Relaxed structures from a DFT study of the fcc Rh(111) / 3.6 S atoms per nm² / fcc Rh(111) junction

They can include metastable forms and reference structures, such as a clean host or a free molecule. Learned potentials proposed many of the starting structures, and made any amorphous part.

The stack (Rh88S2), relaxed in r2SCAN under constraints:
90
Lattice="8.0623 0 0 -4.0312 6.9822 0 0 0 33" pbc="T T F"
Rh 0 1.552 6.5
Rh 2.687 1.552 6.5
Rh 5.375 1.552 6.5
Rh -1.344 3.879 6.5
Rh 1.344 3.879 6.5
Rh 4.031 3.879 6.5
Rh -2.687 6.206 6.5
Rh 0 6.206 6.5
Rh 2.687 6.206 6.5
Rh 1.344 0.776 8.694
Rh 4.031 0.776 8.694
Rh 6.719 0.776 8.694
Rh 0 3.103 8.694
Rh 2.687 3.103 8.694
Rh 5.375 3.103 8.694
Rh -1.344 5.431 8.694
Rh 1.344 5.431 8.694
Rh 4.031 5.431 8.694
Rh 5.378 0 10.847
Rh -1.337 2.329 10.847
Rh 8.059 0 10.863
Rh 1.337 2.329 10.86
Rh 4.032 2.327 10.864
Rh -0.003 4.648 10.855
Rh 2.685 4.654 10.869
Rh 5.374 4.654 10.87
Rh -1.346 6.98 10.868
Rh -0.009 6.202 13.045
Rh 0.004 1.553 13.074
Rh 2.653 1.565 13.067
Rh 5.37 1.574 13.054
Rh -1.338 3.869 13.061
Rh 1.322 3.875 13.089
Rh 4.019 3.877 13.084
Rh -2.681 6.202 13.071
Rh 2.685 6.198 13.061
S 4.511 0.567 14.954
Rh 1.355 0.804 15.291
Rh 6.727 0.799 15.284
Rh -0.018 3.116 15.273
Rh 2.663 3.095 15.297
Rh 5.356 3.115 15.285
Rh 1.28 5.41 15.283
Rh 3.962 5.418 15.285
S -1.884 5.635 15.593
Rh 2.654 0.014 17.522
Rh 5.325 0.011 17.506
Rh 8.017 0.02 17.508
Rh 1.322 2.34 17.482
Rh 3.985 2.346 17.506
Rh 6.686 2.34 17.486
Rh 5.335 4.646 17.515
Rh -0.012 4.651 17.507
Rh 2.637 4.661 17.496
Rh -0.039 1.561 19.689
Rh 2.646 1.565 19.704
Rh 5.331 1.561 19.69
Rh -1.388 3.887 19.695
Rh 1.306 3.885 19.7
Rh 3.98 3.884 19.712
Rh -2.734 6.215 19.712
Rh -0.042 6.217 19.693
Rh 2.647 6.213 19.695
Rh 1.3 0.785 21.907
Rh 3.99 0.786 21.901
Rh 6.674 0.786 21.904
Rh -0.048 3.112 21.902
Rh 2.633 3.113 21.903
Rh 5.334 3.11 21.905
Rh -1.383 5.439 21.902
Rh 1.298 5.442 21.907
Rh 3.987 5.439 21.882
Rh 2.644 0.009 24.072
Rh 5.331 0.009 24.072
Rh 8.019 0.009 24.072
Rh 1.3 2.336 24.072
Rh 3.988 2.336 24.072
Rh 6.675 2.336 24.072
Rh -0.043 4.663 24.072
Rh 2.644 4.663 24.072
Rh 5.331 4.663 24.072
Rh -0.043 1.56 26.266
Rh 2.644 1.56 26.266
Rh 5.331 1.56 26.266
Rh -1.387 3.888 26.266
Rh 1.3 3.888 26.266
Rh 3.988 3.888 26.266
Rh -2.731 6.215 26.266
Rh -0.043 6.215 26.266
Rh 2.644 6.215 26.266

The stack (Rh87S2), relaxed in r2SCAN under constraints:
89
Lattice="8.0623 0 0 -4.0312 6.9822 0 0 0 33" pbc="T T F"
Rh 0 1.552 6.5
Rh 2.687 1.552 6.5
Rh 5.375 1.552 6.5
Rh -1.344 3.879 6.5
Rh 1.344 3.879 6.5
Rh 4.031 3.879 6.5
Rh -2.687 6.206 6.5
Rh 0 6.206 6.5
Rh 2.687 6.206 6.5
Rh 1.344 0.776 8.694
Rh 4.031 0.776 8.694
Rh 6.719 0.776 8.694
Rh 0 3.103 8.694
Rh 2.687 3.103 8.694
Rh 5.375 3.103 8.694
Rh -1.344 5.431 8.694
Rh 1.344 5.431 8.694
Rh 4.031 5.431 8.694
Rh -1.34 2.326 10.858
Rh 1.35 2.321 10.869
Rh 4.032 2.326 10.858
Rh 0.007 4.649 10.89
Rh -2.682 4.651 10.857
Rh 2.695 4.652 10.869
Rh -4.023 6.977 10.876
Rh -1.338 6.979 10.857
Rh 1.347 6.978 10.857
Rh 5.38 1.549 13.047
Rh -0.001 1.564 13.064
Rh 2.677 1.562 13.067
Rh -1.343 3.88 13.071
Rh 1.336 3.884 13.097
Rh 4.018 3.884 13.067
Rh -2.697 6.214 13.065
Rh 0 6.206 13.07
Rh 2.677 6.201 13.062
Rh 4.012 0.82 15.215
Rh 6.732 0.768 15.22
Rh 5.326 3.098 15.214
Rh -1.37 5.445 15.231
Rh 1.332 0.788 15.263
Rh 2.673 3.112 15.289
Rh 4.014 5.435 15.262
Rh -0.051 3.132 15.354
Rh 1.292 5.459 15.351
Rh -2.647 4.594 17.45
Rh -4.012 6.973 17.45
Rh -1.268 6.98 17.45
Rh 5.488 1.483 17.45
Rh 1.417 2.293 17.451
S -0.934 3.081 17.451
Rh 2.752 4.614 17.451
S 0.899 6.245 17.451
Rh -0.056 3.134 19.549
Rh 1.327 0.79 19.639
Rh 2.665 3.117 19.616
Rh 4.01 5.44 19.64
Rh 1.29 5.464 19.552
Rh 4.007 0.823 19.681
Rh 6.729 0.771 19.682
Rh 5.322 3.101 19.681
Rh -1.373 5.448 19.666
Rh -0.001 1.564 21.847
Rh 2.679 1.562 21.843
Rh -1.345 3.883 21.839
Rh 1.337 3.884 21.819
Rh 4.019 3.884 21.843
Rh -2.695 6.213 21.848
Rh -0.003 6.208 21.84
Rh 2.678 6.203 21.847
Rh 5.379 1.55 21.857
Rh 0.001 0.001 24.01
Rh 2.688 0.001 24.01
Rh 5.375 0.001 24.01
Rh -1.343 2.329 24.01
Rh 1.344 2.329 24.01
Rh 4.032 2.329 24.01
Rh -2.687 4.656 24.01
Rh 0.001 4.656 24.01
Rh 2.688 4.656 24.01
Rh 1.344 0.777 26.204
Rh 4.032 0.777 26.204
Rh 6.719 0.777 26.204
Rh 0.001 3.105 26.204
Rh 2.688 3.105 26.204
Rh 5.375 3.105 26.204
Rh -1.343 5.432 26.204
Rh 1.344 5.432 26.204
Rh 4.032 5.432 26.204

The stack (Rh88S2), relaxed in r2SCAN under constraints:
90
Lattice="8.0623 0 0 -4.0312 6.9822 0 0 0 33" pbc="T T F"
Rh 0 1.552 6.5
Rh 2.687 1.552 6.5
Rh 5.375 1.552 6.5
Rh -1.344 3.879 6.5
Rh 1.344 3.879 6.5
Rh 4.031 3.879 6.5
Rh -2.687 6.206 6.5
Rh 0 6.206 6.5
Rh 2.687 6.206 6.5
Rh 1.344 0.776 8.694
Rh 4.031 0.776 8.694
Rh 6.719 0.776 8.694
Rh 0 3.103 8.694
Rh 2.687 3.103 8.694
Rh 5.375 3.103 8.694
Rh -1.344 5.431 8.694
Rh 1.344 5.431 8.694
Rh 4.031 5.431 8.694
Rh 5.375 -0.001 10.859
Rh -1.343 2.326 10.885
Rh 1.346 2.325 10.859
Rh 4.027 2.328 10.864
Rh 0.012 4.653 10.863
Rh 2.692 4.655 10.864
Rh 5.372 4.657 10.86
Rh -4.031 6.98 10.862
Rh -1.346 6.981 10.866
Rh 2.685 1.549 13.074
Rh -0.003 1.552 13.071
Rh 5.378 1.551 13.054
Rh -1.336 3.883 13.053
Rh 1.337 3.881 13.066
Rh 4.032 3.879 13.072
Rh -2.687 6.205 13.077
Rh -0.002 6.201 13.061
Rh 2.683 6.205 13.078
Rh 4.021 0.769 15.242
Rh 5.374 3.121 15.248
Rh 1.349 0.773 15.265
Rh 6.72 0.764 15.262
Rh 0.007 3.106 15.273
Rh 2.654 3.115 15.261
Rh -1.341 5.421 15.262
Rh 1.321 5.426 15.287
Rh 4.02 5.428 15.285
S 4.517 2.133 17.157
Rh -1.324 2.346 17.474
Rh 1.362 2.356 17.478
Rh 5.345 4.647 17.475
Rh -0.025 4.673 17.466
Rh 2.659 4.651 17.487
Rh 1.283 6.966 17.473
Rh 3.979 6.968 17.474
S 2.163 0.222 17.841
Rh -0.036 1.565 19.717
Rh 2.656 1.575 19.722
Rh 5.339 1.556 19.703
Rh -1.376 3.886 19.687
Rh 1.323 3.892 19.679
Rh 3.987 3.886 19.71
Rh -2.74 6.185 19.717
Rh -0.012 6.201 19.701
Rh 2.641 6.21 19.7
Rh 5.34 0.003 21.917
Rh 8.03 0.008 21.921
Rh 1.309 2.332 21.923
Rh 4.001 2.328 21.905
Rh 6.684 2.334 21.915
Rh -0.031 4.657 21.912
Rh 2.658 4.657 21.919
Rh 5.352 4.652 21.923
Rh -1.371 6.981 21.92
Rh 1.313 0.778 24.077
Rh 4 0.778 24.077
Rh 6.687 0.778 24.077
Rh -0.031 3.105 24.077
Rh 2.656 3.105 24.077
Rh 5.344 3.105 24.077
Rh -1.375 5.433 24.077
Rh 1.313 5.433 24.077
Rh 4 5.433 24.077
Rh -0.031 1.554 26.271
Rh 2.656 1.554 26.271
Rh 5.344 1.554 26.271
Rh -1.375 3.881 26.271
Rh 1.313 3.881 26.271
Rh 4 3.881 26.271
Rh -2.719 6.208 26.271
Rh -0.031 6.208 26.271
Rh 2.656 6.208 26.271

The stack (Rh89S2), relaxed in r2SCAN under constraints:
91
Lattice="8.0623 0 0 -4.0312 6.9822 0 0 0 33" pbc="T T F"
Rh 0 1.552 6.5
Rh 2.687 1.552 6.5
Rh 5.375 1.552 6.5
Rh -1.344 3.879 6.5
Rh 1.344 3.879 6.5
Rh 4.031 3.879 6.5
Rh -2.687 6.206 6.5
Rh 0 6.206 6.5
Rh 2.687 6.206 6.5
Rh 1.344 0.776 8.694
Rh 4.031 0.776 8.694
Rh 6.719 0.776 8.694
Rh 0 3.103 8.694
Rh 2.687 3.103 8.694
Rh 5.375 3.103 8.694
Rh -1.344 5.431 8.694
Rh 1.344 5.431 8.694
Rh 4.031 5.431 8.694
Rh 4.031 2.33 10.846
Rh -1.334 2.335 10.851
Rh 1.334 2.335 10.851
Rh 0 4.639 10.85
Rh 2.691 4.648 10.879
Rh 5.371 4.648 10.879
Rh -4.031 6.981 10.874
Rh -1.347 6.976 10.858
Rh 1.347 6.976 10.858
Rh 2.611 1.518 13.028
Rh 5.451 1.518 13.028
Rh 0 6.159 13.026
Rh 0 1.552 13.099
Rh -1.328 3.88 13.086
Rh 1.328 3.88 13.086
Rh 4.031 3.904 13.093
Rh -2.698 6.191 13.1
Rh 2.698 6.191 13.1
S 4.031 1.634 14.682
Rh 0 3.084 15.34
Rh -1.4 5.41 15.268
Rh 1.4 5.41 15.268
Rh 1.293 0.778 15.355
Rh 6.769 0.778 15.355
Rh 2.63 3.13 15.438
Rh 5.432 3.13 15.438
Rh 4.031 5.454 15.365
S 0 6.906 16.028
Rh 0 0.006 17.612
Rh -1.333 2.349 17.607
Rh 1.333 2.349 17.607
Rh 0 4.636 17.614
Rh 2.703 4.663 17.624
Rh 5.359 4.663 17.624
Rh 2.61 0.039 17.681
Rh 5.452 0.039 17.681
Rh 4.031 2.381 17.681
Rh 0 1.561 19.822
Rh 2.683 1.567 19.839
Rh 5.379 1.567 19.839
Rh -1.341 3.895 19.814
Rh 1.341 3.895 19.814
Rh 4.031 3.902 19.847
Rh -2.699 6.208 19.851
Rh 0 6.213 19.853
Rh 2.699 6.208 19.851
Rh 1.341 0.786 22.04
Rh 4.031 0.788 22.039
Rh 6.721 0.786 22.04
Rh 0 3.112 22.032
Rh 2.683 3.111 22.036
Rh 5.379 3.111 22.036
Rh -1.343 5.439 22.038
Rh 1.343 5.439 22.038
Rh 4.031 5.429 22.056
Rh 0 0.01 24.21
Rh 2.687 0.01 24.21
Rh 5.375 0.01 24.21
Rh -1.344 2.337 24.21
Rh 1.344 2.337 24.21
Rh 4.031 2.337 24.21
Rh -2.688 4.665 24.21
Rh 0 4.665 24.21
Rh 2.687 4.665 24.21
Rh 0 1.562 26.404
Rh 2.687 1.562 26.404
Rh 5.375 1.562 26.404
Rh -1.344 3.889 26.404
Rh 1.344 3.889 26.404
Rh 4.031 3.889 26.404
Rh -2.688 6.216 26.404
Rh 0 6.216 26.404
Rh 2.687 6.216 26.404

The stack (Rh90S2), relaxed in r2SCAN under constraints:
92
Lattice="8.0623 0 0 -4.0312 6.9822 0 0 0 33" pbc="T T F"
Rh 0 1.552 6.5
Rh 2.687 1.552 6.5
Rh 5.375 1.552 6.5
Rh -1.344 3.879 6.5
Rh 1.344 3.879 6.5
Rh 4.031 3.879 6.5
Rh -2.687 6.206 6.5
Rh 0 6.206 6.5
Rh 2.687 6.206 6.5
Rh 1.344 0.776 8.694
Rh 4.031 0.776 8.694
Rh 6.719 0.776 8.694
Rh 0 3.103 8.694
Rh 2.687 3.103 8.694
Rh 5.375 3.103 8.694
Rh -1.344 5.431 8.694
Rh 1.344 5.431 8.694
Rh 4.031 5.431 8.694
Rh -1.344 2.326 10.823
Rh 1.338 2.342 10.844
Rh 4.037 2.342 10.844
Rh 0.011 4.641 10.844
Rh 5.364 4.641 10.844
Rh -1.344 6.981 10.849
Rh 1.359 6.979 10.844
Rh 4.016 6.979 10.844
Rh 2.688 4.654 10.923
Rh 0.08 1.506 13.022
Rh 5.295 1.506 13.022
Rh 2.687 1.705 13.043
Rh -1.344 3.971 13.025
Rh -2.821 6.13 13.043
Rh 0.134 6.13 13.043
Rh 1.358 3.888 13.257
Rh 4.017 3.888 13.257
Rh 2.687 6.192 13.257
S 2.687 0 14.375
S 6.719 2.326 14.434
Rh 2.687 3.115 15.555
Rh 1.357 5.421 15.553
Rh 4.017 5.421 15.554
Rh 6.718 0.621 15.769
Rh 1.266 0.818 15.793
Rh 4.108 0.818 15.793
Rh 0.133 3.178 15.768
Rh 5.242 3.178 15.768
Rh -1.344 5.339 15.79
Rh 2.687 4.654 17.861
Rh 2.687 0.001 17.985
Rh 1.361 2.332 17.962
Rh 4.013 2.333 17.962
Rh 6.718 2.327 17.954
Rh 0.013 4.668 17.961
Rh 5.361 4.668 17.961
Rh 1.339 6.964 17.962
Rh 4.035 6.964 17.962
Rh 0 1.552 20.133
Rh 2.687 1.559 20.142
Rh 5.375 1.552 20.133
Rh -1.344 3.88 20.132
Rh 1.35 3.884 20.128
Rh 4.024 3.884 20.128
Rh -2.692 6.204 20.141
Rh 0.003 6.204 20.141
Rh 2.687 6.199 20.128
Rh 1.343 0.778 22.342
Rh 4.031 0.778 22.342
Rh 6.718 0.778 22.333
Rh 0 3.106 22.333
Rh 2.687 3.108 22.341
Rh 5.374 3.106 22.333
Rh -1.344 5.433 22.342
Rh 1.345 5.433 22.342
Rh 4.029 5.433 22.342
Rh 0 0.002 24.511
Rh 2.687 0.002 24.511
Rh 5.375 0.002 24.511
Rh -1.344 2.329 24.511
Rh 1.343 2.329 24.511
Rh 4.031 2.329 24.511
Rh -2.688 4.656 24.511
Rh 0 4.656 24.511
Rh 2.687 4.656 24.511
Rh 0 1.553 26.705
Rh 2.687 1.553 26.705
Rh 5.375 1.553 26.705
Rh -1.344 3.881 26.705
Rh 1.343 3.881 26.705
Rh 4.031 3.881 26.705
Rh -2.688 6.208 26.705
Rh 0 6.208 26.705
Rh 2.687 6.208 26.705

One of the parted halves (Rh52S2), relaxed in r2SCAN with the first 18 atoms held:
54
Lattice="8.0623 0 0 -4.0312 6.9822 0 0 0 33" pbc="T T F"
Rh 0 1.552 6.5
Rh 2.687 1.552 6.5
Rh 5.375 1.552 6.5
Rh -1.344 3.879 6.5
Rh 1.344 3.879 6.5
Rh 4.031 3.879 6.5
Rh -2.687 6.206 6.5
Rh 0 6.206 6.5
Rh 2.687 6.206 6.5
Rh 1.344 0.776 8.694
Rh 4.031 0.776 8.694
Rh 6.719 0.776 8.694
Rh 0 3.103 8.694
Rh 2.687 3.103 8.694
Rh 5.375 3.103 8.694
Rh -1.344 5.431 8.694
Rh 1.344 5.431 8.694
Rh 4.031 5.431 8.694
Rh -0.001 0.007 10.864
Rh 2.681 0.003 10.862
Rh -1.342 2.324 10.882
Rh 1.344 2.332 10.861
Rh 4.032 2.32 10.856
Rh -0.002 4.658 10.871
Rh 2.697 4.653 10.867
Rh 5.373 4.655 10.876
Rh 1.341 6.976 10.86
Rh 2.685 1.548 13.065
Rh 5.385 1.542 13.077
Rh 0.006 1.554 13.093
Rh -1.34 3.888 13.061
Rh 1.337 3.881 13.064
Rh 4.035 3.877 13.062
Rh -2.688 6.212 13.072
Rh -0.003 6.201 13.073
Rh 2.688 6.205 13.085
Rh 4.002 0.788 15.239
Rh 0.006 3.125 15.244
Rh 2.669 3.091 15.199
Rh 5.396 3.077 15.207
Rh 1.388 0.78 15.305
Rh 6.739 0.789 15.264
Rh -1.385 5.431 15.282
Rh 4.039 5.382 15.261
Rh 1.315 5.456 15.265
Rh 4.074 6.858 17.345
Rh 5.322 0.165 17.422
Rh 5.281 4.408 17.405
Rh 2.622 4.676 17.415
Rh -0.061 4.87 17.418
Rh 2.718 1.859 17.479
Rh -0.982 2.259 17.51
S 4.831 2.279 18.213
S 1.01 3.096 18.325

One of the parted halves (Rh52S), relaxed in r2SCAN with the first 18 atoms held:
53
Lattice="8.0623 0 0 -4.0312 6.9822 0 0 0 33" pbc="T T F"
Rh 0 1.552 6.5
Rh 2.687 1.552 6.5
Rh 5.375 1.552 6.5
Rh -1.344 3.879 6.5
Rh 1.344 3.879 6.5
Rh 4.031 3.879 6.5
Rh -2.687 6.206 6.5
Rh 0 6.206 6.5
Rh 2.687 6.206 6.5
Rh 1.344 0.776 8.694
Rh 4.031 0.776 8.694
Rh 6.719 0.776 8.694
Rh 0 3.103 8.694
Rh 2.687 3.103 8.694
Rh 5.375 3.103 8.694
Rh -1.344 5.431 8.694
Rh 1.344 5.431 8.694
Rh 4.031 5.431 8.694
Rh 0.004 0 10.861
Rh 2.689 0.001 10.86
Rh 5.373 0 10.857
Rh 1.35 2.323 10.859
Rh 4.03 2.325 10.86
Rh 6.715 2.326 10.892
Rh -0.002 4.656 10.893
Rh 2.688 4.651 10.861
Rh 5.37 4.657 10.857
Rh 2.684 6.209 13.02
Rh 0.006 1.55 13.079
Rh 2.689 1.551 13.079
Rh 5.373 1.55 13.088
Rh -1.341 3.878 13.095
Rh 1.347 3.876 13.077
Rh 4.04 3.876 13.072
Rh -2.681 6.201 13.072
Rh 0 6.208 13.086
Rh 6.716 0.781 15.229
Rh -0.011 3.109 15.24
Rh 1.338 5.43 15.228
Rh 4.033 5.43 15.226
Rh 1.392 0.76 15.271
Rh 4.021 0.781 15.296
Rh 2.724 3.072 15.271
Rh 5.346 3.088 15.279
Rh -1.345 5.464 15.279
Rh 1.3 2.354 17.322
Rh 0.016 0.016 17.35
Rh 2.683 4.634 17.352
Rh 5.33 4.675 17.411
Rh 1.434 6.93 17.353
Rh 6.693 2.288 17.453
Rh 0.022 4.7 17.455
S -1.39 3.908 19.023

One of the parted halves (Rh36S), relaxed in r2SCAN with the first 18 atoms held:
37
Lattice="8.0623 0 0 -4.0312 6.9822 0 0 0 33" pbc="T T F"
Rh 2.674 0.01 24.105
Rh 5.362 0.01 24.105
Rh 8.049 0.01 24.105
Rh 1.33 2.337 24.105
Rh 4.018 2.337 24.105
Rh 6.705 2.337 24.105
Rh -0.013 4.664 24.105
Rh 2.674 4.664 24.105
Rh 5.362 4.664 24.105
Rh -0.013 1.561 26.299
Rh 2.674 1.561 26.299
Rh 5.362 1.561 26.299
Rh -1.357 3.889 26.299
Rh 1.33 3.889 26.299
Rh 4.018 3.889 26.299
Rh -2.701 6.216 26.299
Rh -0.013 6.216 26.299
Rh 2.674 6.216 26.299
S 4.02 5.437 18.132
Rh 4.018 3.836 19.698
Rh -2.659 6.238 19.703
Rh 2.634 6.237 19.703
Rh -0.013 1.587 19.804
Rh 2.677 1.557 19.788
Rh 5.36 1.557 19.788
Rh -1.333 3.873 19.804
Rh 1.307 3.874 19.804
Rh -0.013 6.213 19.786
Rh 1.329 0.779 21.947
Rh 6.707 0.778 21.947
Rh 2.68 3.117 21.947
Rh 5.355 3.118 21.947
Rh -1.364 5.443 21.947
Rh 1.338 5.443 21.948
Rh 4.018 0.785 21.962
Rh -0.014 3.113 21.96
Rh 4.018 5.44 21.967

One of the parted halves (Rh43S2), relaxed in r2SCAN with the first 18 atoms held:
45
Lattice="8.0623 0 0 -4.0312 6.9822 0 0 0 33" pbc="T T F"
Rh 2.674 0.01 24.105
Rh 5.362 0.01 24.105
Rh 8.049 0.01 24.105
Rh 1.33 2.337 24.105
Rh 4.018 2.337 24.105
Rh 6.705 2.337 24.105
Rh -0.013 4.664 24.105
Rh 2.674 4.664 24.105
Rh 5.362 4.664 24.105
Rh -0.013 1.561 26.299
Rh 2.674 1.561 26.299
Rh 5.362 1.561 26.299
Rh -1.357 3.889 26.299
Rh 1.33 3.889 26.299
Rh 4.018 3.889 26.299
Rh -2.701 6.216 26.299
Rh -0.013 6.216 26.299
Rh 2.674 6.216 26.299
S 2.707 3.094 15.966
Rh 8.033 0.015 17.542
Rh 1.268 2.398 17.539
Rh 2.591 4.688 17.541
S -2.089 5.869 17.475
Rh 5.41 0.043 17.624
Rh 4.045 2.331 17.582
Rh 6.705 2.279 17.624
Rh -0.175 4.759 17.556
Rh 2.681 1.559 19.729
Rh 1.328 3.89 19.74
Rh 4.021 3.885 19.729
Rh -2.632 6.177 19.67
Rh 0.01 1.549 19.75
Rh 5.359 1.562 19.762
Rh -1.351 3.869 19.755
Rh 0.007 6.223 19.755
Rh 2.695 6.204 19.751
Rh 1.335 0.778 21.913
Rh 4.019 0.787 21.926
Rh -0.002 3.104 21.931
Rh 2.679 3.112 21.939
Rh 5.363 3.113 21.925
Rh -1.356 5.441 21.926
Rh 1.344 5.436 21.931
Rh 4.029 5.443 21.913
Rh 6.718 0.779 21.971

One of the parted halves (Rh52S2), relaxed in r2SCAN with the first 18 atoms held:
54
Lattice="8.0623 0 0 -4.0312 6.9822 0 0 0 33" pbc="T T F"
Rh 0 1.552 6.5
Rh 2.687 1.552 6.5
Rh 5.375 1.552 6.5
Rh -1.344 3.879 6.5
Rh 1.344 3.879 6.5
Rh 4.031 3.879 6.5
Rh -2.687 6.206 6.5
Rh 0 6.206 6.5
Rh 2.687 6.206 6.5
Rh 1.344 0.776 8.694
Rh 4.031 0.776 8.694
Rh 6.719 0.776 8.694
Rh 0 3.103 8.694
Rh 2.687 3.103 8.694
Rh 5.375 3.103 8.694
Rh -1.344 5.431 8.694
Rh 1.344 5.431 8.694
Rh 4.031 5.431 8.694
Rh 2.694 4.651 10.85
Rh -1.339 2.324 10.881
Rh 1.35 2.323 10.86
Rh 4.034 2.322 10.861
Rh 0.008 4.649 10.873
Rh -2.682 4.654 10.862
Rh -4.024 6.978 10.859
Rh -1.344 6.981 10.867
Rh 1.351 6.978 10.873
Rh -0.016 1.561 13.069
Rh 2.688 1.552 13.079
Rh 5.365 1.551 13.076
Rh -1.348 3.889 13.078
Rh 1.328 3.897 13.067
Rh 4.039 3.873 13.06
Rh -2.687 6.205 13.077
Rh -0.02 6.218 13.083
Rh 2.664 6.212 13.067
Rh 1.325 0.785 15.22
Rh 6.713 0.765 15.237
Rh 0.006 3.111 15.237
Rh 2.677 3.126 15.208
Rh 4.005 5.428 15.207
Rh 1.296 5.457 15.243
Rh 5.361 3.108 15.265
Rh 3.973 0.822 15.355
Rh -1.413 5.452 15.353
Rh -1.125 2.204 17.376
Rh 1.492 2.282 17.419
Rh 0.051 4.599 17.433
Rh 2.616 4.699 17.376
Rh -3.918 6.879 17.418
Rh 1.418 6.969 17.434
S 3.634 1.468 17.582
S -2.146 5.424 17.578
Rh 4.765 3.452 17.747

One of the parted halves (Rh36), relaxed in r2SCAN with the first 18 atoms held:
36
Lattice="8.0623 0 0 -4.0312 6.9822 0 0 0 33" pbc="T T F"
Rh 2.674 0.01 24.105
Rh 5.362 0.01 24.105
Rh 8.049 0.01 24.105
Rh 1.33 2.337 24.105
Rh 4.018 2.337 24.105
Rh 6.705 2.337 24.105
Rh -0.013 4.664 24.105
Rh 2.674 4.664 24.105
Rh 5.362 4.664 24.105
Rh -0.013 1.561 26.299
Rh 2.674 1.561 26.299
Rh 5.362 1.561 26.299
Rh -1.357 3.889 26.299
Rh 1.33 3.889 26.299
Rh 4.018 3.889 26.299
Rh -2.701 6.216 26.299
Rh -0.013 6.216 26.299
Rh 2.674 6.216 26.299
Rh -0.013 1.562 19.791
Rh 2.677 1.56 19.792
Rh 5.362 1.559 19.792
Rh -1.354 3.888 19.792
Rh 1.331 3.887 19.792
Rh 4.018 3.89 19.792
Rh -2.7 6.214 19.791
Rh -0.012 6.217 19.793
Rh 2.677 6.215 19.794
Rh 1.331 0.786 21.955
Rh 4.019 0.786 21.954
Rh 6.706 0.786 21.955
Rh -0.013 3.113 21.954
Rh 2.675 3.113 21.954
Rh 5.362 3.113 21.955
Rh -1.356 5.441 21.955
Rh 1.331 5.441 21.955
Rh 4.019 5.441 21.955

One of the parted halves (Rh52S), relaxed in r2SCAN with the first 18 atoms held:
53
Lattice="8.0623 0 0 -4.0312 6.9822 0 0 0 33" pbc="T T F"
Rh 0 1.552 6.5
Rh 2.687 1.552 6.5
Rh 5.375 1.552 6.5
Rh -1.344 3.879 6.5
Rh 1.344 3.879 6.5
Rh 4.031 3.879 6.5
Rh -2.687 6.206 6.5
Rh 0 6.206 6.5
Rh 2.687 6.206 6.5
Rh 1.344 0.776 8.694
Rh 4.031 0.776 8.694
Rh 6.719 0.776 8.694
Rh 0 3.103 8.694
Rh 2.687 3.103 8.694
Rh 5.375 3.103 8.694
Rh -1.344 5.431 8.694
Rh 1.344 5.431 8.694
Rh 4.031 5.431 8.694
Rh 2.685 0.001 10.864
Rh 5.372 0 10.891
Rh -1.344 2.328 10.891
Rh 1.345 2.327 10.858
Rh 4.024 2.332 10.855
Rh 0.001 4.655 10.857
Rh 2.689 4.654 10.858
Rh 5.373 4.656 10.863
Rh -4.028 6.981 10.857
Rh 2.694 1.544 13.069
Rh 0.003 1.55 13.076
Rh 5.374 1.555 13.09
Rh -1.347 3.883 13.071
Rh 1.339 3.884 13.065
Rh 4.042 3.88 13.068
Rh -2.69 6.21 13.072
Rh -0.004 6.21 13.071
Rh 2.693 6.209 13.076
Rh 6.716 0.781 15.224
Rh 0.01 3.105 15.235
Rh 2.709 3.094 15.222
Rh 1.352 5.427 15.235
Rh 1.39 0.753 15.282
Rh 3.988 0.758 15.29
Rh 5.372 3.155 15.288
Rh -1.349 5.436 15.284
Rh 4.077 5.409 15.279
Rh 7.971 0.059 17.345
Rh 0.037 4.64 17.329
Rh 1.306 2.289 17.437
Rh 4.13 2.277 17.396
Rh -1.322 2.353 17.365
Rh 2.706 4.717 17.438
Rh 1.34 6.961 17.364
S 2.76 3.069 18.954

One of the parted halves (Rh36S), relaxed in r2SCAN with the first 18 atoms held:
37
Lattice="8.0623 0 0 -4.0312 6.9822 0 0 0 33" pbc="T T F"
Rh 2.674 0.01 24.105
Rh 5.362 0.01 24.105
Rh 8.049 0.01 24.105
Rh 1.33 2.337 24.105
Rh 4.018 2.337 24.105
Rh 6.705 2.337 24.105
Rh -0.013 4.664 24.105
Rh 2.674 4.664 24.105
Rh 5.362 4.664 24.105
Rh -0.013 1.561 26.299
Rh 2.674 1.561 26.299
Rh 5.362 1.561 26.299
Rh -1.357 3.889 26.299
Rh 1.33 3.889 26.299
Rh 4.018 3.889 26.299
Rh -2.701 6.216 26.299
Rh -0.013 6.216 26.299
Rh 2.674 6.216 26.299
S 1.331 0.78 18.134
Rh -0.054 1.582 19.704
Rh 2.715 1.582 19.704
Rh -2.701 6.162 19.699
Rh 5.361 1.558 19.786
Rh -1.359 3.884 19.788
Rh 1.33 3.914 19.805
Rh 4.019 3.884 19.788
Rh 0.01 6.2 19.804
Rh 2.65 6.2 19.804
Rh 4.01 0.787 21.948
Rh 6.712 0.787 21.947
Rh -0.012 3.105 21.947
Rh 2.672 3.105 21.948
Rh -1.363 5.445 21.947
Rh 4.023 5.445 21.947
Rh 1.33 0.785 21.967
Rh 5.361 3.112 21.961
Rh 1.33 5.441 21.96
